Relaxed point defects in Sc4Hf3O12 (P-1)

Each is one defect in a periodic cell, named by the atoms that it adds and removes. Nearby atoms may have rearranged, and its site needn't be the most stable one. Unless it was free, the lattice is the bulk crystal's, which may come from another functional.

O in place of one Hf atom (Hf17O73Sc24, charge -4), loosely relaxed in r2SCAN:
114
Lattice="-7.1892 6.068 -0.0024 1.984 2.3596 -11.8184 -4.0895 -12.127 0.0025" pbc="T T T"
O -2.879 -8.841 -11.43
O -3.903 -2.729 -11.376
O -7.853 -1.326 -11.419
O -1.691 -1.305 -11.363
O -4.885 3.343 -11.383
O -2.726 4.806 -11.423
Sc 0.368 -1.957 -11.165
Sc -5.798 -1.899 -11.196
Sc -0.637 4.178 -11.185
O -5.934 -4.512 -10.806
O -0.802 1.589 -10.766
O -6.929 1.711 -10.797
Hf -3.877 -4.778 -10.68
Hf -4.908 1.31 -10.676
Hf 1.261 1.28 -10.692
O -3.384 -6.613 -9.965
O -5.484 5.505 -9.964
O -4.535 -0.54 -9.926
Sc -2.797 -1.743 -9.676
Sc -3.717 4.316 -9.704
Sc -8.807 -1.729 -9.579
O -8.568 -3.896 -9.517
O -2.428 -3.839 -9.518
O -3.468 2.209 -9.462
O -6.403 -2.318 -9.241
O -0.213 -2.235 -9.199
O -1.322 3.826 -9.242
Hf -6.666 -4.299 -8.902
Hf -1.535 1.834 -8.865
Hf -0.552 -4.273 -8.841
O -7.792 -0.189 -8.733
O -4.673 -4.72 -8.561
O -7.037 -6.276 -8.523
O -1.941 -0.184 -8.511
O 0.412 1.261 -8.469
O -5.728 1.419 -8.459
Sc -5.735 -0.728 -8.103
Sc -6.5 5.281 -8.072
Sc -4.285 -6.86 -8.012
O -2.792 -8.195 -7.926
O -3.725 -1.949 -7.789
O -4.721 4.158 -7.8
Sc -4.446 2.278 -7.053
O -7.341 -4.216 -6.967
Sc -3.435 -3.867 -7.014
Sc -9.545 -3.805 -6.961
O -1.311 -3.84 -7.03
O -2.315 2.014 -6.97
Hf -7.618 -6.603 -6.585
Hf -2.559 -0.646 -6.615
O -5.625 -7.385 -6.432
O -3.502 -5.803 -6.443
O -6.425 -1.408 -6.352
O -0.497 -1.239 -6.383
O -4.355 0.262 -6.41
O -5.413 6.241 -6.326
O -3.983 -9.992 -5.472
O -5.911 2.272 -5.524
O -4.905 -3.858 -5.406
O -2.671 -2.35 -5.411
O -3.695 3.723 -5.44
Hf -0.636 -3.05 -5.274
Hf -6.787 -3.022 -5.257
O -8.794 -2.926 -5.317
Hf -1.687 3.034 -5.269
Sc -4.756 -5.915 -4.912
Sc -5.791 0.073 -4.93
O -1.918 0.37 -4.875
O -7.725 0.782 -4.903
O -6.94 -5.707 -4.839
Sc 0.245 0.148 -4.795
O -8.437 -0.511 -4.748
O -4.576 -7.811 -4.045
O -5.526 -1.715 -3.955
O -6.648 4.315 -4.035
Sc -2.822 -8.983 -3.755
Sc -4.858 3.141 -3.799
Sc -3.776 -2.946 -3.74
O -9.712 -5.013 -3.359
O -3.582 -5.045 -3.365
O -4.606 1.039 -3.429
O -2.318 2.582 -3.358
O -1.365 -3.459 -3.346
O -7.264 -3.511 -3.232
Hf -1.58 -5.566 -3.004
Hf -7.715 -5.483 -2.961
Hf -2.637 0.565 -2.966
O -8.038 -7.502 -2.641
O -2.895 -1.418 -2.577
O -9.143 -1.495 -2.504
O -0.704 0.148 -2.41
O -5.847 -5.931 -2.265
O -6.896 0.135 -2.275
Sc -5.55 -8.013 -2.127
Sc -6.533 -1.953 -2.092
Sc -0.476 -1.96 -2.143
O -3.875 -9.258 -1.866
O -5.886 2.894 -1.92
O -4.778 -3.151 -1.841
O -8.511 -5.315 -1.062
O -2.35 -5.261 -1.095
Hf -10.568 -5.007 -1.127
Hf -4.388 -5.01 -1.116
O -3.395 0.823 -1.079
Hf -5.452 1.08 -1.118
Sc -8.648 -7.861 -0.676
Sc -9.689 -1.827 -0.583
Sc -3.513 -1.842 -0.612
O -6.464 5.076 -0.471
O -6.58 -8.489 -0.438
O -4.373 -7.035 -0.412
O -7.612 -2.41 -0.39
O -1.467 -2.439 -0.421
O -5.394 -0.966 -0.406

O in place of one Hf atom (Hf17O73Sc24, charge -6), loosely relaxed in r2SCAN:
114
Lattice="-7.1892 6.068 -0.0024 1.984 2.3596 -11.8184 -4.0895 -12.127 0.0025" pbc="T T T"
O -2.883 -8.83 -11.492
O -7.868 -1.299 -11.442
O -1.666 -1.326 -11.351
O -4.887 3.344 -11.363
O -2.738 4.815 -11.434
O -3.904 -2.714 -11.328
Sc 0.367 -1.986 -11.182
Sc -5.805 -1.906 -11.197
Sc -0.635 4.16 -11.213
O -5.947 -4.47 -10.864
Hf 1.289 1.282 -10.752
O -0.774 1.568 -10.766
O -6.917 1.716 -10.78
Hf -3.875 -4.761 -10.691
Hf -4.897 1.302 -10.642
O -3.373 -6.611 -9.982
O -5.451 5.531 -9.973
O -4.529 -0.54 -9.871
Sc -2.815 -1.736 -9.678
Sc -3.703 4.313 -9.71
O -8.565 -3.895 -9.566
Sc -8.799 -1.721 -9.593
O -2.418 -3.829 -9.48
O -3.457 2.208 -9.442
O -1.311 3.796 -9.289
O -6.429 -2.308 -9.238
O -0.148 -2.242 -9.192
Hf -6.669 -4.303 -8.948
Hf -1.502 1.811 -8.861
Hf -7.727 1.803 -8.831
O -4.68 -4.665 -8.655
O -7.787 -0.184 -8.732
O -6.957 -6.291 -8.548
O -1.941 -0.193 -8.532
O 0.423 1.255 -8.418
O -5.721 1.407 -8.45
Sc -4.297 -6.89 -8.077
Sc -5.734 -0.743 -8.062
Sc -6.454 5.282 -8.041
O -2.776 -8.221 -7.947
O -3.719 -1.933 -7.781
O -4.664 4.175 -7.804
Sc -3.394 -3.852 -7.093
Sc -4.423 2.274 -7.081
O -7.291 -4.255 -7.008
O -1.278 -3.831 -7.018
O -2.307 1.998 -6.991
Sc -9.512 -3.799 -6.925
O -3.457 -5.773 -6.677
Hf -7.521 -6.586 -6.578
Hf -2.526 -0.639 -6.602
O -5.565 -7.437 -6.463
O -0.476 -1.18 -6.393
O -4.354 0.251 -6.408
O -6.465 -1.444 -6.327
O -5.35 6.244 -6.309
O -5.835 2.331 -5.582
O -3.936 -9.934 -5.465
O -4.773 -3.897 -5.437
O -2.617 -2.313 -5.393
O -3.654 3.749 -5.43
O -8.668 -3.007 -5.29
Hf -0.616 -3.187 -5.2
Hf -6.679 -3.141 -5.243
Hf -1.715 2.957 -5.23
Sc -4.45 -6.009 -4.953
O -6.871 -5.666 -4.857
Sc -5.858 0.099 -4.931
O -1.902 0.483 -4.888
Sc 0.288 0.16 -4.799
O -7.702 0.851 -4.772
O -2.623 -6.771 -4.467
O -4.839 -7.834 -4.011
O -5.542 -1.713 -3.966
O -6.68 4.283 -4.032
Sc -2.823 -8.661 -3.862
Sc -4.834 3.132 -3.806
Sc -3.774 -2.924 -3.713
O -4.634 1.031 -3.445
O -9.703 -5.072 -3.345
O -1.47 -3.465 -3.296
O -2.421 2.558 -3.306
O -3.713 -4.929 -3.203
O -7.107 -3.574 -3.23
Hf -1.671 -5.645 -3.124
Hf -7.702 -5.477 -2.995
Hf -2.669 0.558 -2.968
O -8.037 -7.507 -2.634
O -2.912 -1.405 -2.557
O -8.794 -1.604 -2.424
O -0.728 0.163 -2.431
O -6.914 0.152 -2.272
Sc -0.497 -1.97 -2.165
Sc -5.609 -8.009 -2.113
O -5.91 -5.962 -2.132
Sc -6.61 -1.928 -2.087
O -3.815 -9.164 -1.94
O -5.895 2.898 -1.928
O -4.795 -3.095 -1.767
Hf -10.544 -4.946 -1.229
O -2.353 -5.354 -1.108
O -8.506 -5.243 -1.087
Hf -4.387 -4.994 -1.137
O -3.425 0.819 -1.085
Hf -5.499 1.067 -1.137
Sc -8.666 -7.876 -0.692
Sc -9.645 -1.789 -0.588
Sc -3.533 -1.845 -0.604
O -6.462 5.105 -0.523
O -6.597 -8.503 -0.412
O -4.36 -7.037 -0.378
O -1.46 -2.458 -0.433
O -5.394 -0.941 -0.363
O -7.573 -2.422 -0.306

O in place of one Hf atom (Hf17O73Sc24, charge +1, atomic moments summing to 0.9 μB), loosely relaxed in r2SCAN:
114
Lattice="-7.1892 6.068 -0.0024 1.984 2.3596 -11.8184 -4.0895 -12.127 0.0025" pbc="T T T"
O -1.717 -1.27 -11.451
O -2.841 -8.779 -11.392
O -3.89 -2.724 -11.424
O -7.827 -1.262 -11.365
O -4.922 3.351 -11.406
O -2.706 4.768 -11.384
Sc 0.352 -1.882 -11.2
Sc -0.64 4.144 -11.192
Sc -5.766 -1.881 -11.135
O -5.903 -4.503 -10.757
O -6.957 1.626 -10.783
O -0.797 1.6 -10.766
Hf -3.837 -4.762 -10.724
Hf -4.922 1.329 -10.659
Hf 1.247 1.325 -10.68
O -3.429 -6.583 -9.871
O -4.514 -0.531 -9.903
O -5.517 5.551 -9.946
Sc -1.628 -7.702 -9.657
Sc -2.704 -1.742 -9.702
Sc -3.817 4.333 -9.727
O -2.481 -3.847 -9.453
O -8.653 -3.753 -9.368
O -3.49 2.257 -9.439
O -0.281 -2.241 -9.251
O -1.198 3.767 -9.217
O -6.337 -2.305 -9.14
Hf -6.705 -4.255 -8.913
Hf -1.56 1.801 -8.876
Hf -7.737 1.775 -8.848
O -7.813 -0.234 -8.56
O -6.892 -6.341 -8.534
O -1.888 -0.202 -8.485
O -5.725 1.403 -8.479
O -4.747 -4.703 -8.384
O 0.402 1.321 -8.408
Sc -4.726 -6.76 -8.147
Sc -5.556 -0.702 -8.077
Sc -6.594 5.279 -8.061
O -3.725 -1.903 -7.801
O -4.742 4.197 -7.798
O -2.795 -7.901 -7.602
Sc -3.399 -3.738 -7.089
Sc -4.432 2.29 -7.088
O -7.425 -4.364 -6.983
O -1.322 -3.867 -7.035
O -2.314 2.019 -6.969
Sc -9.559 -3.928 -6.934
O -2.236 -6.905 -6.751
Hf -7.644 -6.646 -6.594
Hf -2.539 -0.6 -6.571
O -3.201 -6.014 -6.502
O -0.51 -1.248 -6.364
O -4.414 0.256 -6.425
O -5.589 -7.274 -6.322
O -5.429 6.229 -6.306
O -6.215 -1.593 -5.925
O -5.881 2.319 -5.551
O -3.917 -9.996 -5.459
O -4.805 -4.1 -5.464
O -2.671 -2.363 -5.455
O -8.723 -2.857 -5.369
O -3.649 3.741 -5.433
Hf -1.654 2.99 -5.255
Hf -6.834 -3.476 -5.199
Hf -0.64 -3.144 -5.242
O -1.893 0.436 -4.875
O -7.033 -5.622 -4.805
Sc 0.245 0.1 -4.782
Sc -5.882 0.363 -4.827
O -7.859 0.795 -4.819
Sc -4.93 -5.981 -4.568
O -5.601 -1.739 -4.541
O -4.498 -7.872 -4.031
O -6.649 4.277 -4.014
Sc -2.767 -9.029 -3.774
Sc -3.599 -3.025 -3.771
Sc -4.824 3.204 -3.781
O -3.499 -5.112 -3.365
O -4.58 1.132 -3.433
O -9.699 -5.041 -3.343
O -1.44 -3.403 -3.285
O -2.276 2.6 -3.344
O -7.235 -3.567 -3.207
Hf -8.7 0.54 -2.994
Hf -2.62 0.58 -2.959
Hf -7.767 -5.531 -2.84
O -8.968 -1.459 -2.657
O -3.051 -1.365 -2.68
O -8.024 -7.511 -2.564
O -5.761 -5.968 -2.447
O -6.762 0.088 -2.422
O -0.702 0.144 -2.363
Sc -5.497 -8.062 -2.1
Sc -7.58 4.112 -2.102
O -4.806 -3.141 -2
Sc -6.605 -1.976 -2.049
O -3.754 -9.212 -1.85
O -5.872 2.898 -1.874
Hf -4.366 -4.982 -1.155
O -2.312 -5.276 -1.091
Hf -10.566 -4.991 -1.093
O -3.394 0.776 -1.066
Hf -5.432 1.063 -1.115
O -8.506 -5.278 -0.993
Sc -3.523 -1.767 -0.671
Sc -8.643 -7.91 -0.61
Sc -9.653 -1.779 -0.643
O -6.548 -8.502 -0.41
O -4.365 -7.007 -0.445
O -7.611 -2.412 -0.402
O -1.48 -2.38 -0.434
O -5.427 -0.98 -0.405
O -6.434 5.098 -0.394

O in place of one Hf atom (Hf17O73Sc24, charge -1, atomic moments summing to 0.9 μB), loosely relaxed in r2SCAN:
114
Lattice="-7.1892 6.068 -0.0024 1.984 2.3596 -11.8184 -4.0895 -12.127 0.0025" pbc="T T T"
O -2.843 -8.822 -11.369
O -3.905 -2.725 -11.419
O -7.843 -1.296 -11.375
O -1.697 -1.279 -11.369
O -4.913 3.34 -11.443
O -2.713 4.768 -11.438
Sc -5.794 -1.872 -11.167
Sc -0.647 4.147 -11.202
Sc 0.384 -1.897 -11.12
O -0.789 1.608 -10.77
O -6.95 1.664 -10.784
Hf -3.818 -4.797 -10.72
O -5.854 -4.568 -10.724
Hf -4.916 1.316 -10.712
Hf 1.276 1.295 -10.656
O -3.427 -6.61 -9.951
O -5.474 5.503 -9.954
O -4.558 -0.531 -9.934
Sc -2.806 -1.717 -9.691
Sc -3.723 4.303 -9.713
Sc -8.842 -1.717 -9.552
O -2.488 -3.824 -9.455
O -3.484 2.207 -9.492
O -8.565 -3.883 -9.417
O -6.359 -2.338 -9.207
O -0.226 -2.235 -9.184
O -1.339 3.808 -9.246
Hf -1.554 1.804 -8.885
Hf -6.631 -4.309 -8.85
Hf -0.556 -4.278 -8.847
O -7.828 -0.193 -8.675
O -6.994 -6.311 -8.51
O -1.962 -0.18 -8.519
O 0.406 1.272 -8.471
O -5.751 1.415 -8.421
O -4.671 -4.823 -8.282
Sc -4.43 -6.942 -8.093
Sc -5.76 -0.723 -8.07
Sc -6.481 5.294 -8.072
O -2.847 -8.131 -7.875
O -3.74 -1.908 -7.773
O -4.721 4.146 -7.785
O -1.312 -3.871 -6.991
Sc -9.528 -3.781 -6.999
Sc -3.414 -3.725 -7.039
O -2.329 1.987 -6.97
Sc -4.479 2.265 -7.024
O -7.35 -4.246 -6.934
Hf -7.619 -6.62 -6.583
Hf -2.56 -0.557 -6.601
O -0.497 -1.194 -6.398
O -5.401 6.26 -6.35
O -5.562 -7.295 -6.339
O -6.486 -1.391 -6.296
O -4.389 0.258 -6.346
O -3.035 -5.882 -6.115
O -1.793 -6.4 -5.987
O -3.93 -9.955 -5.483
O -6.031 2.15 -5.453
O -4.848 -3.985 -5.435
O -8.749 -2.772 -5.351
O -2.676 -2.296 -5.418
O -3.697 3.682 -5.446
Hf -6.761 -3.089 -5.269
Hf -0.627 -2.944 -5.304
Hf -1.66 3.01 -5.265
O -8.251 0.355 -5.016
Sc -5.825 0.064 -4.874
O -1.864 0.424 -4.876
O -7.015 -5.709 -4.806
Sc 0.296 0.177 -4.824
Sc -4.956 -5.915 -4.566
O -4.535 -7.829 -4.023
O -5.502 -1.758 -3.991
O -6.615 4.352 -4.048
Sc -2.784 -9.003 -3.781
Sc -3.774 -2.92 -3.757
Sc -4.856 3.141 -3.771
O -9.698 -5.006 -3.38
O -1.227 -3.542 -3.425
O -4.563 1.043 -3.422
O -2.27 2.577 -3.351
O -3.555 -5.009 -3.309
O -7.269 -3.527 -3.252
Hf -2.596 0.555 -2.968
Hf -7.764 -5.491 -2.911
Hf -1.614 -5.497 -2.838
O -8.022 -7.51 -2.611
O -2.809 -1.457 -2.615
O -9.073 -1.42 -2.639
O -6.844 0.159 -2.48
O -5.779 -5.932 -2.416
O -0.68 0.165 -2.348
Sc -5.517 -8.048 -2.119
Sc -6.524 -1.961 -2.13
Sc -7.625 4.124 -2.124
O -3.784 -9.23 -1.851
O -4.77 -3.133 -1.858
O -5.872 2.908 -1.912
Hf -5.431 1.073 -1.159
Hf -10.565 -5 -1.066
Hf -4.409 -4.971 -1.099
O -3.382 0.764 -1.082
O -8.507 -5.334 -1.011
O -2.338 -5.247 -1.034
Sc -8.629 -7.872 -0.64
Sc -9.671 -1.847 -0.615
Sc -3.491 -1.798 -0.634
O -5.419 -0.957 -0.464
O -6.555 -8.515 -0.449
O -4.366 -7.018 -0.438
O -7.625 -2.402 -0.439
O -1.454 -2.422 -0.415
O -6.441 5.077 -0.422

O in place of one Hf atom (Hf17O73Sc24, charge -3, atomic moments summing to 0.9 μB), loosely relaxed in r2SCAN:
114
Lattice="-7.1892 6.068 -0.0024 1.984 2.3596 -11.8184 -4.0895 -12.127 0.0025" pbc="T T T"
O -2.846 -8.82 -11.387
O -3.897 -2.732 -11.426
O -7.841 -1.287 -11.412
O -1.682 -1.308 -11.384
O -4.888 3.348 -11.367
O -2.713 4.799 -11.408
Sc -5.779 -1.872 -11.184
Sc 0.369 -1.947 -11.173
Sc -0.644 4.151 -11.193
O -0.788 1.618 -10.771
O -6.946 1.69 -10.807
Hf -3.814 -4.792 -10.748
O -5.851 -4.565 -10.744
Hf -4.914 1.316 -10.679
Hf 1.275 1.284 -10.665
O -3.405 -6.605 -9.96
O -5.49 5.504 -9.956
O -4.522 -0.539 -9.929
Sc -2.778 -1.747 -9.7
Sc -3.744 4.317 -9.708
Sc -8.818 -1.724 -9.579
O -8.548 -3.888 -9.46
O -2.462 -3.853 -9.507
O -3.475 2.21 -9.441
O -6.345 -2.339 -9.231
O -0.244 -2.246 -9.207
O -1.303 3.809 -9.234
Hf -6.625 -4.309 -8.865
Hf -1.535 1.804 -8.872
Hf -0.56 -4.286 -8.846
O -7.793 -0.203 -8.73
O -7.012 -6.294 -8.532
O -1.941 -0.192 -8.504
O 0.418 1.264 -8.467
O -5.738 1.416 -8.474
O -4.669 -4.819 -8.316
Sc -4.369 -6.932 -8.081
Sc -5.738 -0.725 -8.088
Sc -6.511 5.268 -8.063
O -2.812 -8.152 -7.894
O -3.705 -1.977 -7.79
O -4.717 4.166 -7.799
Sc -4.419 2.271 -7.094
O -7.345 -4.239 -6.952
O -1.327 -3.925 -7.007
Sc -9.525 -3.797 -6.985
Sc -3.415 -3.792 -7.002
O -2.279 2.048 -6.977
Hf -7.622 -6.597 -6.596
Hf -2.529 -0.678 -6.593
O -5.584 -7.29 -6.385
O -0.484 -1.275 -6.395
O -4.339 0.242 -6.45
O -6.484 -1.387 -6.337
O -5.416 6.252 -6.34
O -3.341 -5.908 -6.14
O -5.838 2.299 -5.576
O -3.952 -9.987 -5.466
O -2.306 -6.487 -5.462
O -4.89 -3.923 -5.417
O -2.659 -2.392 -5.418
O -3.652 3.752 -5.447
Hf -6.759 -3.037 -5.261
O -8.751 -2.864 -5.337
Hf -1.662 3.058 -5.288
Hf -0.596 -3.182 -5.221
Sc -5.808 0.131 -4.951
O -1.899 0.345 -4.876
O -7.013 -5.696 -4.818
Sc 0.253 0.102 -4.831
O -7.7 0.821 -4.751
Sc -4.94 -5.89 -4.629
O -4.565 -7.822 -4.038
O -5.543 -1.699 -3.983
O -6.643 4.279 -4.029
Sc -2.814 -9.015 -3.802
Sc -4.82 3.152 -3.804
Sc -3.759 -2.907 -3.728
O -9.713 -5.033 -3.369
O -4.611 1.058 -3.425
O -2.306 2.582 -3.385
O -3.58 -5.004 -3.317
O -1.41 -3.427 -3.289
O -7.242 -3.527 -3.23
Hf -1.578 -5.546 -3.05
Hf -2.632 0.57 -2.973
Hf -7.753 -5.477 -2.926
O -9.048 -1.463 -2.663
O -8.012 -7.502 -2.612
O -2.927 -1.392 -2.581
O -5.787 -5.939 -2.407
O -0.707 0.159 -2.361
O -6.92 0.143 -2.226
Sc -5.539 -8.04 -2.143
Sc -6.522 -1.934 -2.106
Sc -7.632 4.113 -2.126
O -3.807 -9.232 -1.878
O -5.862 2.911 -1.901
O -4.776 -3.131 -1.843
Hf -4.357 -4.989 -1.153
O -2.324 -5.27 -1.109
Hf -10.565 -4.995 -1.091
O -3.391 0.827 -1.085
Hf -5.455 1.081 -1.12
O -8.504 -5.327 -1.024
Sc -9.644 -1.799 -0.653
Sc -8.633 -7.87 -0.648
Sc -3.505 -1.816 -0.617
O -6.552 -8.517 -0.457
O -4.362 -7.029 -0.463
O -7.613 -2.396 -0.414
O -1.458 -2.418 -0.411
O -5.386 -0.959 -0.391
O -6.439 5.086 -0.43

O in place of one Hf atom (Hf17O73Sc24, charge -5, atomic moments summing to 0.9 μB), loosely relaxed in r2SCAN:
114
Lattice="-7.1892 6.068 -0.0024 1.984 2.3596 -11.8184 -4.0895 -12.127 0.0025" pbc="T T T"
O -2.875 -8.831 -11.479
O -7.858 -1.297 -11.435
O -1.673 -1.311 -11.355
O -4.892 3.346 -11.374
O -2.733 4.807 -11.431
O -3.897 -2.719 -11.328
Sc 0.367 -1.968 -11.187
Sc -5.797 -1.904 -11.196
Sc -0.636 4.156 -11.204
O -5.92 -4.489 -10.831
O -0.779 1.586 -10.767
O -6.925 1.709 -10.792
Hf -3.86 -4.772 -10.68
Hf -4.901 1.306 -10.662
Hf 1.283 1.284 -10.731
O -3.362 -6.617 -9.975
O -5.465 5.524 -9.972
O -4.533 -0.538 -9.896
Sc -2.807 -1.735 -9.68
Sc -3.721 4.316 -9.713
Sc -8.785 -1.725 -9.589
O -8.556 -3.901 -9.543
O -2.434 -3.835 -9.459
O -3.457 2.211 -9.456
O -1.296 3.807 -9.265
O -6.406 -2.321 -9.235
O -0.173 -2.241 -9.202
Hf -6.657 -4.312 -8.928
Hf -1.512 1.816 -8.865
Hf -7.723 1.799 -8.842
O -7.778 -0.188 -8.732
O -4.671 -4.734 -8.565
O -6.987 -6.296 -8.546
O -1.945 -0.188 -8.518
O -5.72 1.411 -8.459
O 0.419 1.252 -8.43
Sc -4.28 -6.907 -8.067
Sc -5.734 -0.742 -8.068
Sc -6.473 5.274 -8.047
O -2.768 -8.218 -7.94
O -3.718 -1.946 -7.782
O -4.684 4.171 -7.8
Sc -3.37 -3.841 -7.083
Sc -4.428 2.273 -7.082
O -7.3 -4.262 -6.993
Sc -9.511 -3.813 -6.951
O -1.267 -3.831 -7.023
O -2.31 2.019 -6.99
Hf -7.544 -6.585 -6.579
O -3.376 -5.813 -6.581
Hf -2.531 -0.644 -6.598
O -5.559 -7.404 -6.444
O -0.48 -1.194 -6.383
O -4.357 0.249 -6.416
O -6.468 -1.438 -6.328
O -5.363 6.244 -6.304
O -5.835 2.317 -5.567
O -3.941 -9.937 -5.47
O -4.788 -3.906 -5.451
O -2.625 -2.333 -5.4
O -3.652 3.755 -5.431
Hf -6.69 -3.126 -5.251
O -8.683 -2.982 -5.314
Hf -0.607 -3.177 -5.209
Hf -1.715 2.973 -5.237
Sc -4.551 -5.988 -4.94
Sc -5.857 0.103 -4.937
O -1.905 0.478 -4.892
O -6.877 -5.671 -4.844
Sc 0.279 0.153 -4.795
O -7.725 0.837 -4.791
O -2.639 -6.754 -4.576
O -4.778 -7.843 -3.995
O -5.533 -1.716 -3.973
O -6.667 4.288 -4.03
Sc -2.829 -8.805 -3.865
Sc -4.829 3.135 -3.802
Sc -3.772 -2.922 -3.716
O -9.698 -5.008 -3.36
O -4.633 1.028 -3.433
O -1.452 -3.455 -3.298
O -2.411 2.57 -3.316
O -3.698 -4.958 -3.219
O -7.144 -3.552 -3.235
Hf -1.642 -5.592 -3.117
Hf -7.702 -5.474 -2.981
Hf -2.663 0.563 -2.968
O -8.043 -7.499 -2.632
O -2.906 -1.404 -2.568
O -8.904 -1.548 -2.504
O -0.711 0.166 -2.437
O -6.924 0.15 -2.278
Sc -0.482 -1.959 -2.154
Sc -5.596 -8.006 -2.105
O -5.899 -5.951 -2.15
Sc -6.585 -1.927 -2.101
O -3.822 -9.181 -1.915
O -5.888 2.901 -1.925
O -4.791 -3.096 -1.786
Hf -10.547 -4.957 -1.197
O -8.51 -5.273 -1.074
O -2.343 -5.311 -1.115
Hf -4.382 -4.986 -1.131
O -3.415 0.813 -1.083
Hf -5.488 1.071 -1.137
Sc -8.657 -7.869 -0.681
Sc -9.654 -1.795 -0.605
Sc -3.527 -1.83 -0.61
O -6.46 5.098 -0.506
O -6.588 -8.506 -0.411
O -4.357 -7.031 -0.376
O -7.591 -2.416 -0.354
O -1.463 -2.439 -0.43
O -5.399 -0.944 -0.385

Sc in place of one O atom (Hf18O71Sc25, charge +1, atomic moments summing to 1.7 μB), loosely relaxed in r2SCAN:
114
Lattice="-7.1892 6.068 -0.0024 1.984 2.3596 -11.8184 -4.0895 -12.127 0.0025" pbc="T T T"
Sc -2.412 -6.753 -11.747
O -2.838 -8.822 -11.522
O -1.673 -1.288 -11.365
O -4.892 3.355 -11.406
O -2.697 4.724 -11.379
O -3.899 -2.727 -11.338
Sc -5.8 -1.829 -11.205
Sc 0.374 -1.926 -11.144
Sc -0.738 3.957 -11.149
O -5.97 -4.505 -10.766
Hf 1.291 1.28 -10.768
O -0.765 1.639 -10.756
Hf -4.857 1.323 -10.664
O -6.88 1.777 -10.75
Hf -3.948 -4.686 -10.553
O -5.548 5.516 -9.95
O -3.32 -6.561 -9.867
O -4.511 -0.541 -9.925
Sc -2.742 -1.715 -9.663
Sc -3.81 4.327 -9.696
O -8.628 -3.938 -9.47
Sc -8.646 -1.829 -9.484
O -3.462 2.241 -9.45
O -2.48 -3.816 -9.367
O -6.498 -2.262 -9.245
O -0.26 -2.247 -9.157
O -1.21 3.778 -9.147
Hf -6.724 -4.301 -8.866
Hf -7.714 1.827 -8.86
Hf -1.541 1.795 -8.836
O -7.031 -6.291 -8.505
O -4.726 -4.741 -8.468
O -1.908 -0.21 -8.462
O -7.933 -0.199 -8.353
O -5.731 1.341 -8.447
O 0.387 1.295 -8.35
Sc -4.379 -6.869 -8.062
Sc -5.549 -0.756 -8.054
Sc -6.531 5.293 -8.036
O -3.763 -1.937 -7.784
O -4.756 4.135 -7.784
O -2.656 -8.044 -7.717
Sc -3.386 -3.812 -7.055
O -7.458 -4.146 -6.955
O -1.255 -4.015 -6.967
Sc -9.607 -3.873 -6.958
O -2.338 1.977 -6.952
Sc -4.462 2.243 -7.032
Hf -7.635 -6.656 -6.574
Hf -2.544 -0.638 -6.561
Hf -8.651 -0.684 -6.504
O -5.592 -7.35 -6.402
O -3.299 -5.864 -6.379
O -6.622 -1.375 -6.359
O -0.483 -1.287 -6.355
O -4.398 0.188 -6.374
O -5.404 6.238 -6.305
O -4.892 -3.891 -5.516
O -2.643 -2.4 -5.451
O -5.911 2.172 -5.479
O -3.896 -9.971 -5.427
O -8.791 -2.445 -5.4
O -3.671 3.715 -5.446
Hf -0.573 -3.07 -5.273
Hf -1.657 2.998 -5.285
Hf -6.751 -3.134 -5.241
Sc -4.783 -5.919 -4.86
O -6.925 -5.619 -4.875
O -7.96 0.424 -4.899
O -1.878 0.385 -4.891
Sc -5.838 0.11 -4.817
Sc 0.264 0.098 -4.766
O -4.576 -7.812 -4.048
O -5.558 -1.779 -4.03
O -6.533 4.281 -4.045
Sc -3.787 -2.939 -3.785
Sc -4.767 3.11 -3.775
Sc -2.81 -8.989 -3.74
O -3.51 -5.01 -3.474
O -9.65 -5.049 -3.395
O -1.221 -3.481 -3.367
O -4.575 1.007 -3.422
O -2.341 2.557 -3.393
O -7.351 -3.494 -3.307
Hf -7.666 -5.486 -2.963
Hf -1.565 -5.486 -3.006
Hf -2.614 0.51 -2.983
O -9.056 -1.404 -2.737
O -7.893 -7.513 -2.576
O -2.913 -1.459 -2.64
O -0.659 0.061 -2.502
O -5.763 -5.883 -2.351
O -6.847 0.132 -2.355
Sc -5.69 -7.979 -2.241
Sc -7.547 4.05 -2.156
Sc -6.515 -1.966 -2.126
O -3.828 -9.295 -1.916
O -4.787 -3.172 -1.867
O -5.779 2.885 -1.899
Hf -10.424 -5.181 -1.324
O -2.358 -5.296 -1.097
O -8.418 -5.218 -1.074
Hf -4.415 -4.992 -1.06
O -3.392 0.719 -1.091
Hf -5.443 1.034 -1.133
Sc -3.494 -1.816 -0.655
Sc -9.481 -1.464 -0.705
Sc -8.573 -7.974 -0.609
O -1.446 -2.425 -0.455
O -6.39 5.036 -0.471
O -6.496 -8.557 -0.367
O -7.633 -2.369 -0.415
O -5.396 -0.99 -0.409
O -4.361 -7.02 -0.334
